Relaxed surfaces of Ca2Sr3As3 (P63/mcm)

Miller indices refer to the conventional cell with roughly a = 8.9 Å, c = 6.9 Å. A slab's termination, or an adsorbate's site, needn't be the most stable one. Unless it was free, the lattice is the bulk crystal's, which may come from another functional.

A (0001) slab (12 As, 8 Ca and 12 Sr atoms, net moment 2 μB), relaxed in r2SCAN:
32
Lattice="8.8542 0 0 -4.4271 7.6679 0 0 0 29.2427" pbc="T T F"
Ca 4.427 2.556 7.99
As 5.374 0.2 9.445
As 1.913 2.914 9.445
As 5.994 4.554 9.445
Sr -1.051 2.069 9.563
Sr 3.161 5.723 9.563
Sr -2.11 7.544 9.563
Ca 0 5.112 11.002
Ca 4.427 2.556 11.241
Sr 6.577 0.034 12.912
Sr 1.169 1.955 12.912
As -1.683 3.04 12.888
As 2.636 4.69 12.888
Sr 5.536 5.678 12.912
As -0.953 7.606 12.888
Ca 0 5.112 14.528
Ca 4.427 2.556 14.715
Sr -1.109 1.99 16.33
Sr 3.259 5.713 16.33
Sr -2.15 7.634 16.33
As 5.38 0.062 16.354
As 1.791 2.978 16.354
As 6.11 4.628 16.354
Ca 0 5.112 18.001
Ca 4.427 2.556 18.241
Sr 6.537 0.124 19.68
Sr 1.266 1.945 19.68
Sr 5.478 5.599 19.68
As -1.567 3.114 19.798
As 2.514 4.754 19.798
As -0.947 7.468 19.798
Ca 0 5.112 21.252

A (0001) slab (12 As, 8 Ca and 12 Sr atoms, net moment 2 μB), relaxed in r2SCAN with the first 16 atoms held:
32
Lattice="8.8542 0 0 -4.4271 7.6679 0 0 0 27.5123" pbc="T T F"
Ca 4.427 2.556 11.161
Ca 0 5.112 11.161
As 3.478 0 12.891
Sr 6.584 0 12.891
Sr 1.135 1.966 12.891
As -1.739 3.012 12.891
As 2.688 4.655 12.891
Sr -3.292 5.702 12.891
Ca 4.427 2.556 14.621
Ca 0 5.112 14.621
Sr 2.271 0 16.352
As 5.376 0 16.352
Sr -1.135 1.966 16.352
As 1.739 3.012 16.352
As -2.688 4.655 16.352
Sr 3.292 5.702 16.352
Ca 4.427 2.556 7.658
Ca 0 5.112 7.658
As 5.253 0 9.136
As 1.8 3.118 9.136
As -2.627 4.55 9.136
Sr 2.204 0 9.567
Sr -1.102 1.909 9.567
Sr 3.325 5.759 9.567
Ca 4.427 2.556 18.147
Ca 0 5.112 18.147
As 3.149 0 19.47
As -1.574 2.727 19.47
As 2.853 4.941 19.47
Sr 6.163 0 20.016
Sr 1.346 2.331 20.016
Sr -3.082 5.337 20.016

A (11-20) slab (18 As, 12 Ca and 18 Sr atoms, net moment 5.9 μB), relaxed in r2SCAN with the first 20 atoms held:
48
Lattice="6.9213 0 0 0 15.3358 0 0 0 28.6812" pbc="T T F"
Ca 0 5.112 12.127
Ca 3.461 5.112 12.127
Ca 0 10.224 12.127
Ca 3.461 10.224 12.127
As 1.73 7.668 13.076
Sr 5.191 1.966 13.262
Sr 5.191 13.369 13.262
As 1.73 3.012 13.866
As 1.73 12.323 13.866
Sr 5.191 7.668 14.284
Sr 1.73 0 14.398
As 5.191 4.655 14.815
As 5.191 10.68 14.815
Sr 1.73 5.702 15.419
Sr 1.73 9.634 15.419
As 5.191 0 15.606
Ca 0 2.556 16.554
Ca 3.461 2.556 16.554
Ca 0 12.78 16.554
Ca 3.461 12.78 16.554
Ca 3.128 2.79 8.132
Ca 3.128 12.546 8.132
As 2.286 0 8.622
Sr 5.73 5.407 8.779
Sr 5.73 9.928 8.779
Sr 5.265 0 9.572
As 1.712 4.771 9.606
As 1.712 10.565 9.606
Sr 2.119 7.668 9.973
As 5.098 2.976 10.462
As 5.098 12.36 10.462
Sr 1.537 1.986 10.947
As 5.256 7.668 10.938
Sr 1.537 13.35 10.947
As 1.796 0 17.743
Sr 4.998 5.682 17.734
Sr 4.998 9.654 17.734
As 1.637 4.692 18.22
As 1.637 10.644 18.22
Sr 5.58 0 18.709
As 5.172 2.897 19.075
Sr 1.805 7.668 19.109
As 5.172 12.439 19.075
Sr 2.27 2.26 19.902
Sr 2.27 13.075 19.902
As 5.746 7.668 20.059
Ca 6.589 4.878 20.549
Ca 6.589 10.458 20.549

A (20-21) slab (24 As, 16 Ca and 24 Sr atoms, net moment 4 μB), relaxed in r2SCAN with the first 20 atoms held:
64
Lattice="8.8542 0 0 4.4271 15.8246 0 0 0 28.5755" pbc="T T F"
Ca 8.854 6.605 12.052
As 2.688 8.34 12.491
As 10.593 12.163 12.731
Ca 4.427 13.898 13.17
Sr 6.698 3.853 13.449
As 9.803 3.853 13.449
Sr 5.562 7.833 13.406
Sr 9.989 15.697 13.493
Ca 8.854 9.632 13.729
As 6.166 11.367 14.168
As 7.115 15.19 14.408
Ca 8.854 1.1 14.847
Sr 2.156 6.88 15.126
As 7.906 6.88 15.126
Sr 3.292 10.86 15.083
Sr 3.292 2.9 15.169
Ca 8.854 12.659 15.406
As 11.542 14.394 15.845
As 6.166 2.393 16.084
Ca 8.854 4.128 16.524
Ca 1.657 3.914 7.525
As 7.828 3.026 7.768
Sr 7.492 6.027 8.269
Sr 7.837 14.965 8.392
Sr 6.302 11.037 8.488
As 3.523 10.342 8.755
Ca 8.817 0.56 8.965
As 2.65 1.936 9.19
As 10.338 6.122 9.407
Sr 11.377 13.054 9.72
Sr 5.621 2.412 9.778
Ca 4.33 7.75 9.81
Sr 9.912 9.234 9.885
As 5.549 13.783 10.095
Ca 8.901 3.557 10.529
As 6.184 5.412 10.927
As 7.067 9.301 10.992
Ca 4.339 10.698 11.594
Sr 3.254 4.889 11.66
As 7.808 0.945 11.79
Sr 7.73 12.538 11.793
Sr 2.087 0.876 11.889
Sr 6.767 9.856 16.686
As 9.9 9.787 16.786
Sr 5.551 14.019 16.783
Sr 5.601 5.843 16.915
Ca 4.515 0.034 16.981
As 1.787 1.431 17.583
As 2.671 5.32 17.649
Ca 8.807 7.176 18.047
As 7.732 12.774 18.48
Sr 7.797 1.498 18.69
Ca 4.524 2.983 18.765
Sr 3.233 8.32 18.798
Sr 10.759 13.503 18.856
As 7.371 4.611 19.169
As 6.205 8.796 19.386
Ca 8.891 10.172 19.611
As 5.331 0.39 19.821
Sr 6.979 15.52 20.088
Sr 5.444 11.592 20.183
Sr 1.362 4.705 20.306
As 9.88 7.706 20.808
Ca 7.197 6.818 21.051

A (10-10) slab (12 As, 8 Ca and 12 Sr atoms, net moment 3.9 μB), relaxed in r2SCAN with the first 12 atoms held:
32
Lattice="6.9213 0 0 0 8.8542 0 0 0 28.7694" pbc="T T F"
As 1.73 2.688 12.355
As 5.191 6.166 12.355
Ca 0 0 12.812
Ca 3.461 0 12.812
Sr 5.191 3.292 13.402
Sr 1.73 5.562 13.402
As 5.191 0.949 15.368
Sr 1.73 2.156 15.368
Sr 5.191 6.698 15.368
As 1.73 7.906 15.368
Sr 5.191 3.292 17.334
Sr 1.73 5.562 17.334
Sr 5.191 2.74 7.435
Sr 1.73 6.114 7.435
As 1.73 3.241 7.804
As 5.191 5.613 7.804
Sr 1.73 1.134 9.756
Sr 5.191 7.72 9.756
Ca 0 4.427 10.194
Ca 3.461 4.427 10.194
As 5.191 1.771 10.552
As 1.73 7.083 10.552
Ca 0 0 17.977
Ca 3.461 0 17.977
As 1.73 2.682 18.379
As 5.191 6.172 18.379
As 5.191 1.686 20.138
As 1.73 7.168 20.138
Ca 0 4.427 20.362
Ca 3.461 4.427 20.362
Sr 1.73 1.206 21.085
Sr 5.191 7.648 21.085
